Relaxed point defects in NaAgCl4 (P21/c)

Each is one defect in a periodic cell, named by the atoms that it adds and removes. Nearby atoms may have rearranged, and its site needn't be the most stable one. Unless it was free, the lattice is the bulk crystal's, which may come from another functional.

S in place of one Cl atom (Ag8Cl31Na8S, charge +1), relaxed in r2SCAN+rVV10:
48
Lattice="6.6129 -8.0852 -0.1388 6.6129 8.0852 -0.1388 -0.0864 0 10.8218" pbc="T T T"
Ag 10.001 -1.946 -0.139
Na 6.717 -3.938 0.105
Ag 3.395 2.063 0.051
Cl 5.289 -6.101 1.171
Cl 5.403 -1.829 1.162
Cl 5.41 2.085 1.201
Cl 8.988 3.494 1.235
Cl 5.363 6.139 1.199
Cl 9.003 -0.412 1.335
Cl 9.024 -4.636 1.514
Cl 2.368 -0.551 1.467
Na 10.121 1.908 3.212
Cl 7.183 -6.666 3.846
Cl 7.578 -2.478 3.789
Cl 7.483 5.332 3.81
Cl 4.487 -3.721 3.932
Cl 11.075 -0.399 4.048
Cl 4.226 4.096 4.03
Cl 4.51 0.124 4.053
Cl 7.411 1.802 4.102
Ag 6.369 -3.869 5.274
Na 3.124 -1.868 5.328
Na 2.968 2.047 5.269
Ag 6.287 3.961 5.274
Ag 6.412 0.075 5.379
Ag 6.432 7.912 5.363
Na 9.653 -2.156 5.624
Cl 10.061 2.599 6.33
Cl 8.172 -4.209 6.698
Cl 1.768 0.045 6.724
Cl 8.306 -0.037 6.664
Cl 5.405 -1.409 6.849
S 5.361 -5.227 6.924
Cl 5.245 2.639 6.859
Cl 5.7 6.272 6.857
Cl 10.937 0.574 9.027
Cl 4.449 -3.416 9.2
Cl 4.259 0.725 9.207
Cl 7.985 2.147 9.232
Cl 4.224 4.647 9.301
Cl 8.044 5.99 9.291
Cl 7.927 -5.974 9.548
Cl 7.961 -2.022 9.454
Ag 9.925 2.082 10.494
Na 6.625 0.109 10.558
Ag 3.368 -1.967 10.727
Na 0.058 -0.063 10.743
Na 6.584 4.114 10.658

S in place of one Cl atom (Ag8Cl31Na8S, charge -1), loosely relaxed in r2SCAN+rVV10:
48
Lattice="6.6129 -8.0852 -0.1388 6.6129 8.0852 -0.1388 -0.0864 0 10.8218" pbc="T T T"
Ag 9.929 -1.995 -0.195
Ag 9.937 1.995 -0.205
Na 6.618 4.037 -0.076
Cl 5.309 -6.081 1.131
Cl 5.306 -2.072 1.095
Cl 5.245 2.023 1.094
Cl 5.285 6.153 1.161
Cl 8.816 -4.638 1.292
Cl 8.921 -0.542 1.318
Cl 8.981 3.441 1.347
Cl 2.278 -0.566 1.375
Cl 7.613 1.427 3.743
Cl 7.546 5.502 3.684
Cl 7.535 -6.58 3.767
Cl 7.555 -2.611 3.86
Cl 11.184 0.078 3.913
Cl 4.621 0.016 3.971
Cl 4.591 4.048 3.971
Cl 4.656 -4.172 4.365
Ag 13.159 0.022 5.126
Na 9.872 -2.027 5.156
Ag 6.565 -0.025 5.242
Ag 6.545 4.04 5.225
Na 3.253 -2.015 5.267
Na 3.261 2.029 5.305
Na 9.865 1.951 5.407
Ag 6.645 -4.004 5.597
Cl 8.49 -0.067 6.546
Cl 8.493 4.038 6.478
Cl 8.714 -4.04 6.639
Cl 1.902 -0.005 6.629
Cl 5.52 -1.408 6.803
Cl 5.558 2.598 6.784
Cl 5.548 6.647 6.794
S 5.709 -5.301 7.317
Cl 4.361 -3.598 8.999
Cl 10.833 0.594 9.024
Cl 4.1 0.56 9.063
Cl 7.74 -5.941 9.164
Cl 4.255 4.666 9.235
Cl 7.862 5.901 9.259
Cl 7.897 -1.992 9.367
Cl 7.886 2.01 9.382
Ag 3.265 -2.099 10.604
Na 6.543 -4.013 10.674
Na 0.004 -0.043 10.655
Na 6.428 0.007 10.659
Ag 3.1 1.986 10.666

S in place of one Cl atom (Ag8Cl31Na8S, atomic moments summing to 0.8 μB), relaxed in r2SCAN+rVV10:
48
Lattice="6.6129 -8.0852 -0.1388 6.6129 8.0852 -0.1388 -0.0864 0 10.8218" pbc="T T T"
Ag 9.88 -2.071 -0.168
Na 6.517 -3.858 0.122
Na 6.647 4.041 0.05
Cl 5.316 -6.094 1.1
Cl 5.159 -1.822 1.133
Cl 2.211 -0.329 1.21
Cl 5.439 1.946 1.224
Cl 5.219 6.104 1.215
Cl 8.826 -4.667 1.257
Cl 8.863 -0.571 1.29
Cl 9.048 3.501 1.36
Cl 7.581 -6.588 3.735
Cl 7.502 1.304 3.689
Cl 7.63 5.483 3.743
Cl 7.614 -2.663 3.813
Cl 11.259 0.059 3.851
Cl 4.666 4.013 3.935
Cl 4.574 -0.166 4.071
Cl 4.737 -4.228 4.588
Na 9.963 -2.028 5.053
Na 9.693 1.869 5.128
Na 3.337 1.98 5.202
Ag 6.587 3.988 5.227
Ag 6.594 -8.054 5.251
Ag 6.56 -0.132 5.271
Na 3.24 -2.077 5.537
Ag 6.839 -4.029 5.582
Cl 8.526 -0.117 6.506
Cl 8.506 3.912 6.517
Cl 8.904 -4.047 6.588
Cl 1.911 0.076 6.676
Cl 5.58 2.542 6.751
Cl 5.573 6.664 6.78
Cl 5.612 -1.499 6.891
S 5.857 -5.344 7.278
Cl 7.181 -5.692 8.76
Cl 10.728 0.57 9.01
Cl 4.189 0.662 9.007
Cl 4.239 -3.428 9.165
Cl 4.236 4.542 9.313
Cl 7.798 5.98 9.273
Cl 7.863 -2.095 9.371
Cl 7.881 2.109 9.374
Na 13.005 -0.107 10.389
Na 6.491 0.032 10.5
Ag 3.16 -1.926 10.631
Ag 9.844 2.042 10.597
Ag 3.324 2.062 10.691

S in place of one Cl atom (Ag8Cl31Na8S, charge +3), loosely relaxed in r2SCAN+rVV10:
48
Lattice="6.6129 -8.0852 -0.1388 6.6129 8.0852 -0.1388 -0.0864 0 10.8218" pbc="T T T"
Ag 9.738 1.932 -0.175
Ag 9.96 -2.078 -0.116
Na 13.161 0.001 -0.133
Ag 3.306 -2.001 -0.042
Na 6.384 -4.013 0.154
Na 6.738 0.009 0.347
Cl 5.01 2.217 1.05
Cl 5.378 5.897 1.129
Cl 8.634 3.457 1.225
Cl 11.556 1.959 1.269
Cl 8.727 -4.571 1.429
Cl 5.133 -1.969 1.383
Cl 2.333 -0.462 1.371
Cl 9.085 -0.698 1.549
Cl 7.448 -6.809 3.338
Cl 6.721 1.223 3.34
Cl 7.607 -2.857 3.389
Na 9.472 2.041 3.489
Na 3.799 2.448 3.768
Cl 7.442 6.188 3.918
Cl 4.587 -3.918 4.283
Cl 4.271 5.182 4.383
Cl 4.153 -0.391 4.783
Ag 6.751 -4.423 4.904
Ag 6.527 -0.349 5.016
Ag 6.341 4.48 5.132
Cl 8.793 -0.129 5.319
Ag 0.118 0.025 5.279
Cl 8.403 3.636 5.705
Cl 8.774 -5.026 5.929
Cl 5.389 2.769 6.293
Cl 10.861 1.816 6.43
S 6.227 -6.148 6.464
Na 3.65 -2.665 6.724
Cl 6.48 -1.951 6.704
Na 9.421 -2.405 6.764
Cl 5.965 6.887 6.958
Cl 3.905 0.227 7.193
Cl 4.092 4.618 9.136
Cl 8.04 6.245 9.182
Cl 4.216 -3.55 9.304
Cl 10.762 0.415 9.302
Cl 4.23 0.679 9.253
Cl 7.798 1.792 9.259
Cl 7.53 -5.946 9.415
Cl 7.844 -2.027 9.581
Na 6.558 4.08 10.219
Ag 2.934 2.205 10.685

S in place of one Cl atom (Ag8Cl31Na8S, charge +2, atomic moments summing to 0.7 μB), loosely relaxed in r2SCAN+rVV10:
48
Lattice="6.6129 -8.0852 -0.1388 6.6129 8.0852 -0.1388 -0.0864 0 10.8218" pbc="T T T"
Na 13.021 0.018 0.016
Ag 3.074 -1.769 0.075
Ag 3.333 1.967 0.068
Na 6.775 -3.913 0.683
Cl 9.031 3.893 0.891
Cl 5.394 2.003 1.109
Cl 5.097 -5.976 1.243
Cl 5.062 -1.856 1.211
Cl 5.164 5.945 1.177
Cl 8.883 -0.575 1.296
Cl 9.191 -4.655 1.558
Cl 2.091 -0.357 1.776
Cl 7.57 -2.654 3.574
Cl 7.51 1.425 3.655
Cl 7.575 -6.587 3.772
Cl 11.247 0.065 3.822
Cl 7.493 5.517 3.783
Cl 4.581 0.043 4.001
Cl 4.669 3.975 4.075
Cl 4.674 -4.18 4.285
Na 9.909 -1.985 4.961
Na 9.681 1.944 5.139
Ag 6.544 -0.015 5.21
Ag 6.559 8.068 5.233
Ag 6.744 -4.006 5.317
Na 3.241 -1.98 5.258
Ag 6.587 4.048 5.347
Na 3.359 1.982 5.413
Cl 8.507 -0.131 6.436
Cl 8.579 4.095 6.541
Cl 8.697 -3.995 6.573
Cl 1.826 0.072 6.721
Cl 5.55 -1.437 6.751
Cl 5.502 6.692 6.794
Cl 5.63 2.579 6.894
S 6.214 -5.367 7.19
Cl 4.925 -4.311 8.192
Cl 10.789 0.495 9.118
Cl 7.897 2.001 9.211
Cl 4.091 4.559 9.189
Cl 4.021 0.362 9.337
Cl 7.745 6.32 9.426
Cl 7.705 -2.225 9.484
Cl 7.758 -6.018 9.74
Na 6.45 4.064 10.44
Ag 9.788 2.059 10.524
Ag 9.739 -2.091 10.611
Na 6.529 -0.021 10.56

One interstitial H atom (Ag8Cl32HNa8, charge +1), loosely relaxed in r2SCAN+rVV10:
49
Lattice="6.6129 -8.0852 -0.1388 6.6129 8.0852 -0.1388 -0.0864 0 10.8218" pbc="T T T"
Na 6.687 -3.963 -0.105
Ag 3.273 2.014 -0.058
Ag 9.89 1.958 -0.125
Na 6.588 4.038 -0.117
Ag 3.341 -2.075 -0.036
Cl 5.249 2.019 1.15
Cl 5.278 -2.027 1.227
Cl 5.258 6.096 1.177
Cl 5.281 -6.206 1.323
Cl 8.897 -0.579 1.343
Cl 8.929 -4.647 1.386
Cl 8.886 3.387 1.412
Cl 2.327 -0.607 1.46
H 11.546 1.007 2.53
Cl 7.712 -6.612 3.664
Cl 11.226 0.182 3.749
Cl 7.542 5.548 3.72
Cl 7.552 -2.669 3.791
Cl 7.599 1.462 3.777
Cl 4.656 0.059 4.037
Cl 4.586 -4.102 4.067
Cl 4.614 4.099 4.064
Ag 6.63 -7.99 5.189
Ag 6.533 -4.099 5.328
Na 3.295 -1.973 5.271
Ag 6.6 -0.001 5.286
Ag 6.57 4.135 5.305
Na 9.787 -2.171 5.377
Na 3.361 2.044 5.412
Na 9.759 2.128 5.426
Cl 8.564 -0.042 6.519
Cl 8.467 -4.156 6.599
Cl 1.901 0.032 6.65
Cl 8.51 4.208 6.563
Cl 5.532 6.81 6.738
Cl 5.55 -5.568 6.84
Cl 5.58 -1.439 6.818
Cl 5.632 2.693 6.88
Cl 10.828 0.598 9.101
Cl 4.153 0.606 9.172
Cl 4.221 4.684 9.186
Cl 4.252 -3.572 9.305
Cl 7.81 -6.061 9.431
Cl 7.888 -1.994 9.35
Cl 7.917 2.035 9.375
Cl 7.932 5.973 9.378
Ag 9.831 -1.991 10.606
Na 6.578 7.975 10.565
Na 6.48 -0.007 10.651

One interstitial H atom (Ag8Cl32HNa8, charge -1), loosely relaxed in r2SCAN+rVV10:
49
Lattice="6.6129 -8.0852 -0.1388 6.6129 8.0852 -0.1388 -0.0864 0 10.8218" pbc="T T T"
Na 6.663 -3.984 -0.058
Ag 9.877 1.945 -0.134
Na 6.621 4.02 -0.078
Ag 3.326 -2.075 -0.025
Ag 3.281 2.033 -0.041
Cl 5.293 -1.999 1.224
Cl 5.267 2.01 1.183
Cl 5.277 6.105 1.176
Cl 5.341 -6.242 1.332
Cl 8.969 -4.522 1.347
Cl 8.889 -0.544 1.312
Cl 8.914 3.463 1.443
Cl 2.301 -0.574 1.465
H 11.518 1.003 2.546
Cl 7.694 -6.544 3.683
Cl 7.507 5.622 3.738
Cl 7.557 -2.588 3.779
Cl 11.137 0.235 3.759
Cl 7.591 1.508 3.776
Cl 4.65 0.044 4.029
Cl 4.584 4.08 4.038
Cl 4.57 -4.068 4.058
Ag 6.555 -4.086 5.308
Na 9.835 -2.127 5.322
Na 3.274 -1.956 5.3
Ag 6.607 0.009 5.287
Ag 6.549 4.139 5.297
Ag 0.041 0.067 5.371
Na 3.318 2.017 5.389
Na 9.801 2.121 5.383
Cl 8.593 -0.03 6.516
Cl 8.525 4.174 6.54
Cl 8.523 -4.123 6.575
Cl 2.018 0.007 6.702
Cl 5.53 6.67 6.746
Cl 5.57 -5.575 6.839
Cl 5.612 -1.485 6.81
Cl 5.622 2.618 6.833
Cl 10.821 0.518 9.067
Cl 4.136 0.539 9.228
Cl 4.218 4.586 9.223
Cl 4.253 -3.594 9.313
Cl 7.794 -6.044 9.442
Cl 7.852 -2.03 9.35
Cl 7.821 2.035 9.362
Cl 7.899 5.954 9.386
Na 6.546 7.985 10.535
Ag 9.828 -2.008 10.598
Na 6.498 0.016 10.622

One interstitial H atom (Ag8Cl32HNa8, atomic moments summing to 0.9 μB), loosely relaxed in r2SCAN+rVV10:
49
Lattice="6.6129 -8.0852 -0.1388 6.6129 8.0852 -0.1388 -0.0864 0 10.8218" pbc="T T T"
Ag 9.982 1.931 -0.135
Ag 3.287 -2.015 0.013
Na 6.587 0.031 0.159
Na 0.097 0.06 0.28
Cl 5.462 2.606 0.905
H 5.407 4.5 1.115
Cl 5.288 -5.981 1.277
Cl 8.882 -4.547 1.32
Cl 5.233 -2.111 1.25
Cl 8.867 3.416 1.263
Cl 5.283 5.848 1.25
Cl 8.903 -0.573 1.485
Cl 2.409 -0.548 1.597
Cl 7.543 -6.673 3.729
Cl 7.493 -2.668 3.728
Cl 7.551 5.409 3.736
Cl 7.54 1.473 3.754
Cl 11.208 -0.043 3.866
Cl 4.601 0.066 3.997
Cl 4.553 3.967 4.042
Cl 4.506 -4.071 4.083
Na 9.835 -2.078 5.161
Ag 6.548 -0.016 5.248
Na 9.839 1.966 5.24
Ag 6.488 -4.08 5.301
Na 3.235 -2.003 5.307
Ag 6.531 3.978 5.27
Ag 6.54 8.047 5.274
Na 3.17 1.996 5.394
Cl 8.446 -4.059 6.538
Cl 8.516 -0.088 6.482
Cl 8.455 4.038 6.592
Cl 1.887 -0.057 6.666
Cl 5.508 -1.436 6.781
Cl 5.534 2.529 6.826
Cl 5.523 6.602 6.807
Cl 5.518 -5.523 6.872
Na 6.639 3.918 9
Cl 4.023 4.675 9.002
Cl 4.101 -3.457 9.234
Cl 11.006 0.47 9.236
Cl 4.308 0.635 9.296
Cl 7.888 -6.142 9.429
Cl 7.6 -1.927 9.38
Cl 8.011 1.685 9.377
Cl 7.858 6.251 9.454
Na 6.471 -4.048 10.588
Ag 9.672 -1.994 10.567
Ag 3.278 2.199 10.709

One Cl vacancy (Ag8Cl31Na8, charge +1), loosely relaxed in r2SCAN+rVV10:
47
Lattice="6.6129 -8.0852 -0.1388 6.6129 8.0852 -0.1388 -0.0864 0 10.8218" pbc="T T T"
Na 13.187 -0.036 -0.258
Ag 9.875 -2.047 -0.199
Ag 9.884 1.993 -0.157
Na 6.544 -4.06 -0.06
Cl 5.242 -1.974 1.135
Cl 5.206 2.001 1.108
Cl 5.203 6.053 1.21
Cl 5.206 -6.137 1.266
Cl 8.873 -4.719 1.392
Cl 2.313 -0.597 1.443
Cl 8.861 -0.65 1.366
Cl 8.875 3.468 1.352
Cl 7.544 1.49 3.647
Cl 7.565 -2.636 3.74
Cl 4.571 -4.011 3.92
Cl 1.2 1.311 3.885
Cl 7.355 5.88 3.875
Cl 4.682 0.016 3.993
Cl 4.589 4.123 4.078
Ag 6.533 -4.177 5.136
Na 9.684 2.198 5.131
Ag 6.647 0.009 5.21
Ag 6.541 4.201 5.318
Na 9.797 -2.177 5.436
Na 3.378 -1.929 5.367
Na 3.422 2.002 5.396
Ag 0.198 -0.012 5.487
Cl 5.571 -5.943 6.384
Cl 8.648 0.042 6.407
Cl 8.408 -4.231 6.497
Cl 8.526 4.22 6.512
Cl 5.715 -1.46 6.768
Cl 5.697 2.637 6.806
Cl 2.206 0.063 6.873
Cl 5.634 6.757 6.859
Cl 10.795 0.57 9.123
Cl 4.166 0.658 9.111
Cl 4.196 -3.488 9.19
Cl 4.182 4.644 9.182
Cl 7.767 -6.063 9.4
Cl 7.851 -2.077 9.361
Cl 7.89 2.016 9.355
Cl 7.84 6.037 9.385
Na 6.535 -0.008 10.631
Ag 3.201 -2.035 10.725
Ag 3.148 2.018 10.72
Na 6.484 4.029 10.663

One Cl vacancy (Ag8Cl31Na8, charge -1), relaxed in r2SCAN+rVV10:
47
Lattice="6.6129 -8.0852 -0.1388 6.6129 8.0852 -0.1388 -0.0864 0 10.8218" pbc="T T T"
Na 6.62 -8.066 -0.116
Na 6.613 0.01 -0.113
Ag 3.3 2.057 -0.053
Na 6.642 -3.988 -0.023
Ag 3.333 -2.005 -0.015
Cl 5.262 -6.033 1.188
Cl 9.002 -0.426 1.245
Cl 5.273 2.057 1.178
Cl 5.293 6.093 1.164
Cl 5.289 -1.993 1.269
Cl 8.905 3.483 1.312
Cl 8.96 -4.557 1.373
Cl 2.316 -0.534 1.519
Cl 7.668 -2.44 3.486
Cl 7.462 1.458 3.663
Cl 7.474 -6.565 3.835
Cl 7.523 5.506 3.753
Cl 11.19 -0.025 3.922
Cl 4.531 -0.021 4.028
Cl 4.601 4.02 4.031
Cl 4.537 -4.175 4.177
Na 9.713 1.968 5.082
Ag 6.685 -4.012 5.177
Na 9.819 -2.089 5.187
Ag 6.543 -0.071 5.202
Na 3.272 -2.095 5.312
Ag 6.556 4.012 5.286
Ag 6.558 8 5.277
Na 3.252 2.005 5.377
Cl 8.618 -4.101 6.534
Cl 8.514 -0.038 6.46
Cl 8.524 3.997 6.533
Cl 5.631 -1.593 6.734
Cl 1.909 -0.06 6.667
Cl 5.592 2.523 6.813
Cl 5.555 6.576 6.841
Cl 10.885 0.646 9.006
Cl 4.2 0.569 9.231
Cl 4.207 4.598 9.223
Cl 4.275 -3.468 9.261
Cl 7.874 2.012 9.338
Cl 7.826 -6.036 9.423
Cl 7.866 -2.006 9.378
Cl 7.888 6.074 9.401
Ag 9.86 -1.97 10.588
Ag 9.845 2.053 10.581
Na 6.535 4.05 10.651

One Cl vacancy (Ag8Cl31Na8, atomic moments summing to 0.9 μB), relaxed in r2SCAN+rVV10:
47
Lattice="6.6129 -8.0852 -0.1388 6.6129 8.0852 -0.1388 -0.0864 0 10.8218" pbc="T T T"
Ag 9.895 -2.024 -0.187
Ag 9.905 2.002 -0.188
Na 6.589 -4.067 -0.111
Ag 3.296 2.039 -0.051
Na 6.598 8.063 -0.114
Cl 5.267 -2.009 1.148
Cl 5.228 -6.118 1.237
Cl 5.253 2.056 1.188
Cl 5.232 6.085 1.218
Cl 8.931 -4.572 1.326
Cl 8.906 3.462 1.348
Cl 8.897 -0.585 1.355
Cl 2.317 -0.603 1.482
Cl 7.601 -6.695 3.609
Cl 7.557 1.49 3.644
Cl 7.631 -2.655 3.778
Cl 7.524 5.588 3.771
Cl 4.62 -3.995 3.953
Cl 4.689 -0.034 3.976
Cl 4.581 4.129 4.059
Na 9.776 2.174 5.083
Ag 6.559 -4.152 5.212
Ag 6.647 0.014 5.206
Na 3.295 1.97 5.228
Ag 6.535 4.127 5.307
Na 3.326 -1.992 5.373
Ag 0.126 -0.024 5.424
Na 9.812 -2.211 5.508
Cl 8.651 0.062 6.391
Cl 8.45 -4.27 6.542
Cl 8.507 4.093 6.524
Cl 5.506 -5.684 6.627
Cl 2.176 0.012 6.735
Cl 5.713 -1.444 6.771
Cl 5.572 2.617 6.797
Cl 5.505 6.701 6.776
Cl 10.827 0.575 9.087
Cl 4.21 -3.481 9.192
Cl 4.223 0.599 9.244
Cl 4.185 4.607 9.24
Cl 7.843 -6.096 9.419
Cl 7.872 -2.03 9.357
Cl 7.877 2.011 9.359
Cl 7.852 6.052 9.386
Ag 3.216 -2.026 10.737
Na 6.527 0.011 10.681
Na 6.513 4.049 10.678

One Cl vacancy (Ag8Cl31Na8, charge -3), relaxed in r2SCAN+rVV10:
47
Lattice="6.6129 -8.0852 -0.1388 6.6129 8.0852 -0.1388 -0.0864 0 10.8218" pbc="T T T"
Ag 3.31 2.031 -0.058
Na 6.65 -4.007 -0.017
Ag 3.32 -1.999 -0.03
Cl 5.293 -6.041 1.187
Cl 9.012 -0.369 1.199
Cl 5.336 2.037 1.176
Cl 5.327 6.099 1.174
Cl 5.311 -1.984 1.256
Cl 8.903 3.54 1.294
Cl 8.976 -4.519 1.374
Cl 2.293 -0.462 1.496
Cl 7.693 -2.236 3.583
Cl 7.427 1.523 3.705
Cl 7.482 -6.5 3.808
Cl 7.523 5.55 3.754
Cl 11.143 -0.023 3.926
Cl 4.494 -0.031 4.043
Cl 4.545 4.042 4.043
Cl 4.507 -4.192 4.156
Ag 6.715 -4.064 5.07
Na 9.692 1.961 5.075
Ag 6.546 -0.103 5.22
Na 3.277 -2.112 5.32
Na 9.821 -2.085 5.272
Ag 6.547 4.017 5.295
Ag 6.565 8.009 5.26
Na 3.26 2.004 5.381
Cl 8.594 -4.141 6.545
Cl 8.534 -0.017 6.514
Cl 8.562 3.984 6.539
Cl 1.956 -0.063 6.655
Cl 5.607 -1.639 6.775
Cl 5.578 2.487 6.83
Cl 5.579 6.538 6.846
Cl 10.894 0.618 8.988
Cl 4.28 -3.515 9.249
Cl 4.208 0.485 9.221
Cl 4.23 4.533 9.237
Cl 7.838 2.019 9.329
Cl 7.794 -6.042 9.405
Cl 7.854 -2.042 9.372
Cl 7.841 6.061 9.383
Ag 9.869 -1.99 10.589
Ag 9.849 2.065 10.565
Na 6.532 -8.069 10.68
Na 6.527 -0.002 10.681
Na 6.532 4.044 10.663

One Ag vacancy (Ag11Cl48Na12), relaxed in r2SCAN+rVV10:
71
Lattice="-6.5265 0 -10.6831 0.1728 0 -21.6437 -13.1394 -12.1277 -10.5443" pbc="T T T"
Cl -14.765 -7.926 -38.852
Cl -18.385 -11.169 -38.347
Na -15.99 -9.861 -37.561
Cl -17.831 -11.822 -36.528
Cl -15.336 -11.59 -33.688
Cl -11.648 -6.058 -33.436
Ag -9.664 -6.052 -32.223
Ag -16.281 -10.153 -32.095
Na -12.974 -8.112 -32.128
Cl -7.71 -1.996 -30.962
Cl -14.304 -10.186 -30.829
Cl -10.641 -4.615 -30.657
Cl -10.717 -8.734 -30.592
Cl -12.033 -6.706 -28.284
Cl -8.331 -4.134 -28.219
Cl -14.989 -8.16 -27.9
Ag -6.386 -4.07 -26.943
Na -9.715 -6.044 -26.79
Ag -13.022 -8.066 -26.66
Na -16.295 -10.165 -26.458
Cl -4.477 -3.917 -25.621
Cl -11.004 -8.112 -25.49
Cl -7.366 -5.49 -25.36
Cl -13.993 -9.45 -25.058
Cl -8.149 -1.88 -25.012
Cl -8.728 -3.461 -23.005
Cl -8.739 -7.558 -22.947
Cl -15.347 -11.525 -22.758
Cl -5.15 -1.939 -22.755
Cl -11.722 -10.177 -22.656
Cl -11.677 -6.059 -22.726
Ag -3.159 -1.987 -21.514
Na -13.038 -8.074 -21.413
Ag -9.749 -6.095 -21.43
Na -6.429 -4.021 -21.401
Na -13.074 -12.091 -21.161
Ag -16.375 -10.101 -21.216
Cl -7.802 -6.079 -20.157
Cl -7.88 -2.013 -20.149
Cl -14.404 -10.01 -19.985
Cl -10.738 -8.687 -19.878
Cl -10.751 -4.613 -19.935
Cl -4.108 -0.585 -19.888
Cl -5.811 -2.648 -17.818
Cl -12.077 -10.668 -17.46
Cl -11.965 -6.61 -17.433
Cl -8.604 -4.193 -17.328
Cl -15.151 -12.018 -17.202
Na -3.448 -2.097 -16.787
Ag -6.602 -4.082 -16.149
Cl -1.254 -0.661 -15.988
Ag -13.008 -8.035 -15.903
Na -9.79 -6.086 -15.799
Cl -4.567 -3.955 -15.022
Cl -4.547 -0.202 -14.964
Cl -11.097 -8.105 -14.586
Cl -7.597 -1.451 -14.606
Cl -7.45 -5.484 -14.479
Cl -14.011 -9.51 -14.377
Cl -8.877 -7.5 -12.13
Cl -8.891 -3.414 -12.135
Cl -5.228 -2.048 -12.074
Cl -11.786 -10.124 -11.823
Ag -3.28 -2.002 -10.782
Na -6.544 -4.031 -10.723
Cl -7.839 -6.043 -9.394
Cl -4.318 -0.579 -9.219
Cl -5.587 -2.656 -6.873
Na -3.287 -2.051 -5.506
Ag -0.023 0 -5.436
Na -0.042 -0.04 -0.103

One Cl vacancy (Ag8Cl31Na8, charge +1), relaxed in HSE06:
47
Lattice="6.6129 -8.0852 -0.1388 6.6129 8.0852 -0.1388 -0.0864 0 10.8218" pbc="T T T"
Ag 9.891 -2.034 -0.201
Ag 9.893 1.995 -0.15
Na 6.587 -4.066 -0.071
Na 6.598 8.057 -0.125
Cl 5.24 -1.99 1.121
Cl 5.199 2.023 1.113
Cl 5.194 6.077 1.202
Cl 5.19 -6.141 1.27
Cl 8.876 -4.783 1.393
Cl 2.316 -0.668 1.442
Cl 8.87 -0.701 1.372
Cl 8.877 3.412 1.363
Cl 7.546 1.449 3.651
Cl 7.576 -2.687 3.774
Cl 4.608 -4 3.924
Cl 1.178 1.266 3.895
Cl 7.35 5.832 3.867
Cl 4.695 0.019 4.015
Cl 4.58 4.161 4.102
Na 9.69 2.216 5.089
Ag 6.526 -4.176 5.161
Ag 6.645 0.015 5.212
Na 3.345 -1.951 5.339
Ag 6.529 4.195 5.302
Na 3.393 2.015 5.376
Na 9.769 -2.177 5.494
Ag 0.172 -0.007 5.483
Cl 5.539 -5.889 6.401
Cl 8.63 0.057 6.387
Cl 8.379 -4.254 6.506
Cl 8.495 4.187 6.483
Cl 5.699 -1.412 6.76
Cl 2.103 0.048 6.823
Cl 5.675 2.675 6.789
Cl 5.614 6.813 6.843
Cl 10.817 0.639 9.119
Cl 4.175 0.691 9.119
Cl 4.226 -3.45 9.185
Cl 4.21 4.716 9.178
Cl 7.813 -6.079 9.407
Cl 7.885 -2.072 9.369
Cl 7.913 2.014 9.379
Cl 7.879 6.023 9.379
Na 6.522 -0.006 10.634
Ag 3.219 -2.049 10.718
Ag 3.166 2.007 10.728
Na 6.509 4.043 10.679

One Cl vacancy (Ag8Cl31Na8, atomic moments summing to 0.8 μB), relaxed in HSE06:
47
Lattice="6.6129 -8.0852 -0.1388 6.6129 8.0852 -0.1388 -0.0864 0 10.8218" pbc="T T T"
Ag 9.903 -2.026 -0.184
Ag 9.91 2.007 -0.189
Na 6.597 -4.065 -0.117
Na 6.615 0.01 -0.135
Ag 3.304 2.04 -0.054
Na 6.61 8.068 -0.119
Cl 5.252 -2.008 1.134
Cl 5.207 -6.113 1.227
Cl 5.237 2.064 1.179
Cl 5.217 6.099 1.208
Cl 8.93 -4.621 1.321
Cl 8.903 3.412 1.341
Cl 8.905 -0.632 1.356
Cl 2.325 -0.654 1.469
Cl 7.594 -6.729 3.614
Cl 7.565 1.433 3.651
Cl 7.63 -2.7 3.784
Cl 7.523 5.531 3.76
Cl 4.637 -3.992 3.97
Cl 4.707 -0.031 3.996
Cl 4.599 4.143 4.074
Na 9.773 2.167 5.087
Ag 6.558 -4.153 5.215
Ag 6.645 0.011 5.212
Na 3.278 1.981 5.225
Ag 6.54 4.124 5.299
Na 3.301 -1.996 5.37
Ag 0.128 -0.023 5.429
Na 9.795 -2.208 5.509
Cl 8.626 0.053 6.385
Cl 8.423 -4.269 6.54
Cl 8.486 4.077 6.514
Cl 5.494 -5.627 6.634
Cl 2.154 0.007 6.724
Cl 5.704 -1.406 6.765
Cl 5.563 2.665 6.79
Cl 5.477 6.74 6.755
Cl 10.83 0.623 9.096
Cl 4.221 -3.43 9.19
Cl 4.233 0.642 9.245
Cl 4.197 4.661 9.241
Cl 7.873 -6.099 9.427
Cl 7.899 -2.032 9.374
Cl 7.9 2.004 9.376
Cl 7.88 6.043 9.39
Ag 3.221 -2.031 10.734
Na 6.518 4.051 10.682

One Cl vacancy (Ag8Cl31Na8, charge -1), relaxed in HSE06:
47
Lattice="6.6129 -8.0852 -0.1388 6.6129 8.0852 -0.1388 -0.0864 0 10.8218" pbc="T T T"
Ag 9.941 -2.003 -0.167
Ag 9.94 2.027 -0.179
Na 6.63 -8.06 -0.138
Na 6.613 -4.061 -0.069
Na 6.633 4.052 -0.092
Ag 3.349 2.065 -0.049
Cl 5.248 -1.989 1.149
Cl 5.29 2.033 1.18
Cl 5.253 6.145 1.227
Cl 5.247 -6.099 1.257
Cl 8.996 -4.56 1.31
Cl 8.922 -0.613 1.367
Cl 8.933 3.447 1.367
Cl 2.307 -0.611 1.477
Cl 7.361 -6.629 3.459
Cl 7.502 -2.727 3.673
Cl 7.641 1.421 3.741
Cl 7.536 5.475 3.739
Cl 4.737 -0.042 3.987
Cl 4.613 4.033 3.957
Cl 4.533 -4.052 4.058
Na 9.743 -2.202 5.143
Na 3.159 1.923 5.103
Ag 6.518 -4.145 5.214
Ag 6.646 -0.01 5.254
Na 9.83 2.08 5.327
Ag 6.486 4.118 5.282
Na 3.261 -1.968 5.404
Ag 0.09 -0.027 5.402
Cl 8.463 -4.205 6.429
Cl 8.618 -0.085 6.424
Cl 11.826 -1.385 6.459
Cl 8.412 4.096 6.538
Cl 2.268 0.039 6.718
Cl 5.535 -5.491 6.795
Cl 5.703 -1.453 6.777
Cl 5.484 2.657 6.751
Cl 10.872 0.627 9.093
Cl 4.227 -3.413 9.211
Cl 4.236 0.636 9.26
Cl 4.252 4.682 9.277
Cl 7.911 -6.046 9.423
Cl 7.928 -2.053 9.398
Cl 7.893 2.016 9.382
Cl 7.869 6.051 9.403
Ag 3.214 -2.002 10.746
Na 6.543 0.007 10.654
